Relaxed surfaces of MnCo2 (P-3m1)

Miller indices refer to the conventional cell with roughly a = 4.0 Å, c = 2.5 Å. A slab's termination, or an adsorbate's site, needn't be the most stable one. Unless it was free, the lattice is the bulk crystal's, which may come from another functional.

A (01-11) slab (8 Co and 4 Mn atoms, net moment 28.4 μB), relaxed in RPBE:
12
Lattice="4.0664 0 0 -2.0332 4.3403 0 0 0 20.5057" pbc="T T F"
Mn 0 1.474 6.914
Co 2.033 3.026 7.335
Co 0 4.303 7.261
Co 2.033 1.476 9.158
Mn 0 2.931 9.205
Co 0 0.119 9.263
Co 2.033 2.956 11.243
Mn 2.033 0.144 11.301
Co 0 1.599 11.347
Co 0 0.048 13.171
Co 0 3.112 13.245
Mn 2.033 1.601 13.591

A (01-11) slab with O added as an adsorbate (24 Co, 12 Mn and 1 O atoms, net moment 85.2 μB), relaxed in RPBE with the first 18 atoms held:
37
Lattice="-6.0995 4.3403 0 -6.0995 -4.3403 0 0 0 20.5057" pbc="T T F"
Mn -6.1 -2.866 5.664
Mn -8.133 1.474 5.664
Mn -4.066 1.474 5.664
Co -10.166 -0.037 6.011
Co -6.1 -0.037 6.011
Co -2.033 -0.037 6.011
Co -8.133 -1.314 6.085
Co -4.066 -1.314 6.085
Co -6.1 3.026 6.085
Co -8.133 -2.864 7.908
Co -4.066 -2.864 7.908
Co -6.1 1.476 7.908
Co -6.1 -4.221 8.013
Mn -10.166 -1.409 7.955
Mn -6.1 -1.409 7.955
Mn -2.033 -1.409 7.955
Co -8.133 0.119 8.013
Co -4.066 0.119 8.013
Co -6.1 -2.743 10.048
Co -8.113 -1.386 10.01
Co -4.088 -1.385 10.01
Mn -6.101 0.145 10.044
Co -6.1 2.963 9.99
Mn -10.174 0.142 10.064
Mn -2.027 0.143 10.065
Co -8.14 1.594 10.074
Co -4.06 1.593 10.074
Co -8.182 0.099 11.913
Co -4.021 0.099 11.913
Co -10.115 -1.298 11.984
Co -2.087 -1.298 11.984
Co -6.101 4.236 11.99
Co -6.101 -1.093 12.062
Mn -6.101 1.584 12.312
Mn -8.036 -2.751 12.412
Mn -4.165 -2.751 12.412
O -6.1 -2.789 13.036

A (01-11) slab with CO added as an adsorbate (1 C, 24 Co, 12 Mn and 1 O atoms, net moment 84.6 μB), relaxed in RPBE with the first 18 atoms held:
38
Lattice="-6.0995 4.3403 0 -6.0995 -4.3403 0 0 0 20.5057" pbc="T T F"
Mn -6.1 -2.866 5.664
Mn -8.133 1.474 5.664
Mn -4.066 1.474 5.664
Co -10.166 -0.037 6.011
Co -6.1 -0.037 6.011
Co -2.033 -0.037 6.011
Co -8.133 -1.314 6.085
Co -4.066 -1.314 6.085
Co -6.1 3.026 6.085
Co -8.133 -2.864 7.908
Co -4.066 -2.864 7.908
Co -6.1 1.476 7.908
Co -6.1 -4.221 8.013
Mn -10.166 -1.409 7.955
Mn -6.1 -1.409 7.955
Mn -2.033 -1.409 7.955
Co -8.133 0.119 8.013
Co -4.066 0.119 8.013
Co -6.1 -2.752 10.028
Co -8.136 -1.391 9.988
Co -4.063 -1.391 9.988
Mn -10.163 0.15 10.047
Mn -2.036 0.15 10.047
Co -6.1 2.992 10.002
Mn -6.1 0.118 10.06
Co -8.116 1.6 10.115
Co -4.083 1.6 10.115
Co -8.115 0.018 11.91
Co -4.084 0.018 11.91
Co -6.1 -4.153 12.017
Co -10.191 -1.202 11.989
Co -2.008 -1.202 11.989
Co -6.1 -1.352 12.052
Mn -6.1 1.604 12.315
Mn -8.201 -2.745 12.357
Mn -3.998 -2.745 12.357
C -6.1 -2.831 13.436
O -6.1 -2.765 14.638

A (01-11) slab (24 Co and 12 Mn atoms, net moment 85.3 μB), relaxed in RPBE with the first 18 atoms held:
36
Lattice="-6.0995 4.3403 0 -6.0995 -4.3403 0 0 0 20.5057" pbc="T T F"
Mn -6.1 -2.866 5.664
Mn -8.133 1.474 5.664
Mn -4.066 1.474 5.664
Co -10.166 -0.037 6.011
Co -6.1 -0.037 6.011
Co -2.033 -0.037 6.011
Co -8.133 -1.314 6.085
Co -4.066 -1.314 6.085
Co -6.1 3.026 6.085
Co -8.133 -2.864 7.908
Co -4.066 -2.864 7.908
Co -6.1 1.476 7.908
Co -6.1 -4.221 8.013
Mn -10.166 -1.409 7.955
Mn -6.1 -1.409 7.955
Mn -2.033 -1.409 7.955
Co -8.133 0.119 8.013
Co -4.066 0.119 8.013
Co -8.134 -1.383 9.988
Co -4.065 -1.383 9.988
Mn -10.169 0.144 10.045
Mn -6.1 0.141 10.043
Mn -2.03 0.144 10.045
Co -6.1 2.955 9.986
Co -6.1 -2.743 10.097
Co -8.133 1.596 10.094
Co -4.066 1.596 10.094
Co -6.1 -4.289 11.92
Co -8.132 0.05 11.914
Co -4.067 0.05 11.914
Co -10.165 -1.228 11.985
Co -6.1 -1.229 11.992
Co -2.034 -1.228 11.985
Mn -8.131 -2.741 12.331
Mn -4.068 -2.741 12.331
Mn -6.1 1.599 12.331

A (01-11) slab (12 Co and 6 Mn atoms, net moment 44.5 μB), relaxed in r2SCAN:
18
Lattice="4.0216 0 0 -2.0108 4.3077 0 0 0 24.622" pbc="T T F"
Mn 0 1.547 6.901
Co 2.011 0.027 7.291
Co 2.011 3.118 7.415
Co 2.011 1.522 9.179
Mn 0 2.961 9.207
Co 0 0.219 9.306
Co 2.011 3.016 11.241
Mn 2.011 0.165 11.281
Co 0 1.646 11.336
Co 0 0.181 13.286
Mn 2.011 1.662 13.341
Co 0 3.119 13.381
Co 0 1.608 15.316
Co 2.011 0.305 15.443
Mn 2.011 3.174 15.415
Co 0 3.017 17.207
Co 2.011 1.8 17.331
Mn 0 0.281 17.721

A (11-20) slab (12 Co and 6 Mn atoms, net moment 44.3 μB), relaxed in r2SCAN:
18
Lattice="2.535 0 0 0 6.9657 0 0 0 24.3341" pbc="T T F"
Mn 0 0 7.038
Co 1.607 2.357 7.237
Co 0.928 4.609 7.237
Co 0.905 1.146 9.126
Co 1.63 5.82 9.126
Mn 0 3.483 9.169
Mn 0 0 11.16
Co 1.629 2.317 11.166
Co 0.906 4.649 11.166
Co 0.906 1.166 13.168
Mn 0 3.483 13.174
Co 1.629 5.8 13.168
Mn 0 0 15.165
Co 1.63 2.337 15.208
Co 0.905 4.628 15.208
Co 0.928 1.126 17.097
Co 1.607 5.84 17.097
Mn 0 3.483 17.297

A (12-31) slab (18 Co and 9 Mn atoms, net moment 67.6 μB), relaxed in r2SCAN:
27
Lattice="4.7539 0 0 -1.0025 6.3933 0 0 0 23.6798" pbc="T T F"
Mn 2.206 3.519 7.021
Co 0.71 1.499 7.295
Co 3.151 5.913 7.448
Mn 0.735 5.413 8.192
Co 2.866 1.314 8.311
Co -0.484 3.234 8.353
Mn 0.359 0.78 9.51
Co 1.576 3.008 9.513
Co 2.88 5.018 9.499
Co 2.527 0.423 10.649
Mn 3.751 2.591 10.684
Co 0.233 4.772 10.686
Co 1.186 2.23 11.809
Mn 2.4 4.397 11.84
Co 4.616 0.171 11.871
Co 3.275 1.978 13.031
Co -0.187 4.022 12.994
Mn 1.048 6.203 12.996
Mn 0.689 1.621 14.17
Co 1.919 3.776 14.181
Co 3.223 5.786 14.167
Co 0.53 5.559 15.326
Co 2.936 1.087 15.369
Mn 4.064 3.381 15.487
Co 1.648 2.881 16.232
Co 0.338 0.902 16.384
Mn 2.594 5.275 16.659

A (21-31) slab (18 Co and 9 Mn atoms, net moment 68.1 μB), relaxed in r2SCAN:
27
Lattice="4.7539 0 0 1.0025 6.3933 0 0 0 24.3513" pbc="T T F"
Mn 1.111 1.722 7.356
Co 3.187 5.635 7.363
Co 5.356 4.579 7.956
Co 3.515 0.913 8.384
Mn 2.79 3.466 8.504
Co 1.832 6.31 9.064
Co 4.952 2.732 9.451
Mn 4.024 5.37 9.827
Co 2.234 1.711 10.208
Co 1.514 4.496 10.638
Mn 4.384 0.802 11.028
Co 3.579 3.479 11.357
Co 2.828 6.312 11.824
Mn 1.002 2.599 12.176
Co 4.934 5.278 12.527
Co 3.18 1.718 12.995
Mn 2.375 4.395 13.324
Co 0.491 0.701 13.713
Co 4.525 3.486 14.144
Mn 3.737 6.22 14.524
Co 1.807 2.465 14.9
Co 1.176 5.281 15.287
Mn 3.969 1.731 15.848
Co 3.244 4.284 15.967
Co 1.403 0.618 16.395
Mn 0.894 3.475 16.995
Co 4.574 5.956 16.989

A (20-21) slab (16 Co and 8 Mn atoms, net moment 60.3 μB), relaxed in r2SCAN:
24
Lattice="4.0216 0 0 2.0108 6.151 0 0 0 24.3935" pbc="T T F"
Mn 4.022 4.112 6.962
Co 4.022 0.063 7.265
Co 2.011 2.298 7.368
Co 4.022 2.112 8.534
Mn 2.011 0.078 8.586
Co 2.011 4.313 8.584
Co 4.022 4.195 10.007
Co 4.022 0.213 10.098
Mn 2.011 2.196 10.05
Co 2.011 0.15 11.451
Co 4.022 2.294 11.497
Mn 2.011 4.295 11.465
Mn 4.022 0.236 12.928
Co 2.011 2.237 12.897
Co 4.022 4.381 12.942
Mn 4.022 2.335 14.343
Co 2.011 4.319 14.296
Co 2.011 0.337 14.387
Co 4.022 0.218 15.81
Mn 4.022 4.454 15.808
Co 2.011 2.419 15.86
Co 4.022 2.234 17.025
Co 2.011 4.469 17.129
Mn 2.011 0.42 17.432

A (21-30) slab (32 Co and 16 Mn atoms, net moment 120 μB), relaxed in r2SCAN:
48
Lattice="5.07 0 0 0 10.6403 0 0 0 24.8111" pbc="T T F"
Mn 0.022 0.078 7.203
Co 0.815 8.333 7.724
Co 3.322 8.427 7.716
Co 1.54 6.128 8.116
Co 4.08 6.203 8.108
Mn 2.502 3.764 8.347
Mn 5.039 3.782 8.321
Co 3.447 1.458 8.906
Co 0.933 1.54 8.992
Co 1.674 9.932 9.224
Co 4.177 9.897 9.338
Mn 2.498 7.606 9.799
Mn 5.037 7.609 9.824
Co 0.871 5.293 10.189
Co 3.419 5.296 10.172
Co 4.171 3.046 10.608
Co 1.644 3.066 10.628
Mn 0.024 0.759 11.115
Mn 2.556 0.764 11.085
Co 0.905 9.123 11.538
Co 3.441 9.121 11.536
Co 1.601 6.824 11.976
Co 4.135 6.819 11.999
Mn 2.537 4.57 12.404
Mn 5.068 4.55 12.407
Co 0.934 2.297 12.835
Co 3.47 2.301 12.812
Co 4.164 0 13.275
Co 1.63 10.637 13.273
Mn 2.511 8.361 13.697
Mn 5.049 8.356 13.726
Co 0.891 6.054 14.183
Co 3.434 6.074 14.203
Co 1.664 3.828 14.622
Co 4.186 3.825 14.639
Mn 0.037 1.514 15.012
Mn 2.568 1.511 14.987
Co 3.428 9.864 15.473
Co 0.861 9.829 15.587
Co 1.602 7.58 15.819
Co 4.158 7.662 15.905
Mn 2.566 5.339 16.49
Mn 0.033 5.356 16.465
Co 3.525 2.917 16.703
Co 0.995 2.992 16.695
Co 4.283 0.694 17.095
Co 1.72 0.787 17.087
Mn 2.513 9.043 17.608

A (10-10) slab (16 Co and 8 Mn atoms, net moment 60 μB), relaxed in r2SCAN:
24
Lattice="4.7539 0 0 2.0504 4.289 0 0 0 28.2114" pbc="T T F"
Mn 4.75 0.006 7.209
Co 2.228 0.387 8.391
Co 5.494 2.446 8.391
Co 2.94 2.878 9.301
Co 4.28 0.752 9.472
Mn 1.716 1.062 10.637
Mn 5.106 3.199 10.637
Co 3.891 1.368 11.803
Co 2.54 3.512 11.769
Co 1.225 1.839 12.949
Co 4.617 3.977 12.949
Mn 3.402 2.145 14.113
Mn 2.051 4.288 14.098
Co 2.178 0.306 15.262
Co 5.589 2.456 15.262
Co 4.265 0.776 16.408
Co 2.912 2.922 16.442
Mn 1.686 1.082 17.575
Mn 5.1 3.235 17.575
Co 3.876 1.392 18.74
Co 2.513 3.556 18.91
Co 1.174 1.758 19.82
Co 4.712 3.988 19.82
Mn 3.406 2.138 21.002

A (10-11) slab (12 Co and 6 Mn atoms, net moment 45 μB), relaxed in r2SCAN:
18
Lattice="4.0216 0 0 2.0108 4.3077 0 0 0 25.8002" pbc="T T F"
Co 4.022 4.093 7.449
Mn 4.022 1.516 7.555
Co 2.011 3.421 8.427
Co 2.011 1.166 9.236
Mn 4.022 2.956 9.794
Co 4.022 0.576 10.466
Co 2.011 2.582 11.248
Mn 2.011 0.166 11.865
Co 4.022 2.07 12.525
Co 2.011 4.065 13.275
Mn 2.011 1.661 13.935
Co 4.022 3.553 14.552
Co 4.022 1.251 15.334
Mn 2.011 3.178 16.006
Co 2.011 0.662 16.565
Co 4.022 2.713 17.373
Mn 4.022 0.311 18.245
Co 2.011 2.042 18.352

A (10-10) slab (8 Co and 4 Mn atoms, net moment 29.6 μB), relaxed in r2SCAN with the first 4 atoms held:
12
Lattice="2.535 0 0 0 4.0216 0 0 0 27.0504" pbc="T T F"
Co 0.903 0 11.784
Co 1.632 2.011 12.945
Mn 0 0 14.106
Co 0.903 2.011 15.267
Mn 2.391 0 7.14
Co 0.926 2.011 8.296
Co 1.624 0 9.467
Mn 2.533 2.011 10.621
Co 1.62 0 16.432
Mn 0.002 2.011 17.588
Co 0.87 0 18.815
Co 1.681 2.011 19.764

A (30-31) slab (40 Co and 20 Mn atoms, net moment 151.2 μB), relaxed in r2SCAN:
60
Lattice="4.0216 0 0 0 16.7292 0 0 0 24.8352" pbc="T T F"
Mn 0 16.438 7.039
Co 0 6.396 7.697
Co 2.011 14.902 7.674
Mn 0 2.286 7.974
Co 2.011 4.448 7.985
Mn 2.011 10.531 7.984
Co 0 12.653 7.954
Co 2.011 0.365 8.539
Co 0 8.641 8.665
Co 2.011 6.67 8.815
Co 0 14.865 8.897
Mn 0 4.584 9.265
Mn 2.011 12.885 9.256
Co 2.011 2.669 9.527
Co 0 11.001 9.556
Co 0 0.54 9.858
Co 2.011 8.902 9.901
Mn 0 6.908 10.322
Mn 2.011 15.253 10.324
Co 2.011 4.978 10.711
Co 0 13.293 10.729
Co 0 2.804 10.958
Co 2.011 11.158 10.998
Mn 2.011 0.857 11.317
Mn 0 9.22 11.361
Co 2.011 7.258 11.744
Co 0 15.615 11.72
Co 0 5.122 12.036
Co 2.011 13.481 12.07
Mn 2.011 3.169 12.389
Mn 0 11.514 12.447
Co 0 1.203 12.765
Co 2.011 9.562 12.799
Co 0 7.426 13.091
Co 2.011 15.798 13.116
Mn 2.011 5.464 13.474
Mn 0 13.827 13.518
Co 0 3.525 13.837
Co 2.011 11.88 13.877
Co 2.011 1.391 14.106
Co 0 9.705 14.124
Mn 2.011 7.775 14.513
Mn 0 16.16 14.511
Co 0 5.781 14.934
Co 2.011 14.143 14.977
Co 2.011 3.683 15.279
Co 0 12.015 15.308
Mn 0 1.799 15.579
Mn 2.011 10.099 15.57
Co 2.011 16.547 15.939
Co 0 8.014 16.021
Co 2.011 6.042 16.17
Co 0 14.318 16.297
Co 0 10.236 16.85
Co 2.011 2.031 16.881
Mn 0 4.152 16.852
Mn 2.011 12.397 16.861
Co 2.011 8.287 17.138
Co 0 16.511 17.161
Mn 2.011 14.975 17.796

A (21-30) slab (16 Co and 8 Mn atoms, net moment 59.5 μB), relaxed in r2SCAN with the first 10 atoms held:
24
Lattice="2.535 0 0 0 10.6403 0 0 0 24.3723" pbc="T T F"
Co 0.903 5.32 10.212
Co 1.632 3.04 10.65
Mn 0 0.76 11.089
Co 0.903 9.12 11.528
Co 1.632 6.84 11.967
Mn 0 4.56 12.406
Co 0.903 2.28 12.844
Co 1.632 0 13.283
Mn 0 8.36 13.722
Co 0.903 6.08 14.161
Mn 2.386 0.043 7.17
Co 0.868 8.384 7.677
Co 1.567 6.154 8.099
Mn 2.497 3.783 8.37
Co 0.94 1.519 8.915
Co 1.594 9.881 9.34
Mn 2.512 7.61 9.785
Co 1.654 3.82 14.62
Mn 0.026 1.501 15.01
Co 0.85 9.848 15.54
Co 1.617 7.628 15.826
Mn 0.028 5.344 16.432
Co 0.977 2.949 16.702
Co 1.717 0.763 17.08

A (01-12) slab (36 Co and 18 Mn atoms, net moment 134.6 μB), relaxed in r2SCAN:
54
Lattice="4.0216 0 0 0 14.8252 0 0 0 24.9997" pbc="T T F"
Mn 0 14.756 7.083
Co 2.011 8.97 7.848
Co 2.011 1.511 7.877
Co 0 2.666 8.041
Mn 2.011 4.231 8.046
Co 0 10.26 8.057
Mn 2.011 11.748 8.1
Co 0 13.044 8.946
Co 0 5.579 8.957
Co 2.011 14.269 9.035
Co 2.011 6.838 9.083
Mn 0 8.253 9.363
Mn 0 0.839 9.544
Co 2.011 2.329 10.047
Co 2.011 9.747 9.976
Co 0 3.608 10.263
Co 0 11.065 10.274
Mn 2.011 4.991 10.646
Mn 2.011 12.433 10.704
Co 0 6.431 11.176
Co 0 13.829 11.249
Co 2.011 7.756 11.399
Co 2.011 0.333 11.468
Mn 0 9.143 11.848
Mn 0 1.734 11.942
Co 2.011 10.55 12.331
Co 2.011 3.132 12.35
Co 0 4.475 12.65
Co 0 11.883 12.669
Mn 2.011 5.874 13.058
Mn 2.011 13.289 13.151
Co 0 7.275 13.531
Co 0 14.677 13.6
Co 2.011 1.177 13.824
Co 2.011 8.603 13.751
Mn 0 10 14.295
Mn 0 2.617 14.353
Co 2.011 4 14.737
Co 2.011 11.368 14.726
Co 0 5.279 14.952
Co 0 12.686 15.024
Mn 2.011 6.769 15.455
Mn 2.011 14.18 15.637
Co 0 0.769 15.916
Co 2.011 2.029 16.042
Co 0 8.164 15.965
Co 2.011 9.389 16.054
Mn 0 10.685 16.9
Co 2.011 12.172 16.943
Mn 0 3.377 16.953
Co 2.011 4.941 16.958
Co 0 6.097 17.122
Co 0 13.463 17.152
Mn 2.011 7.677 17.917
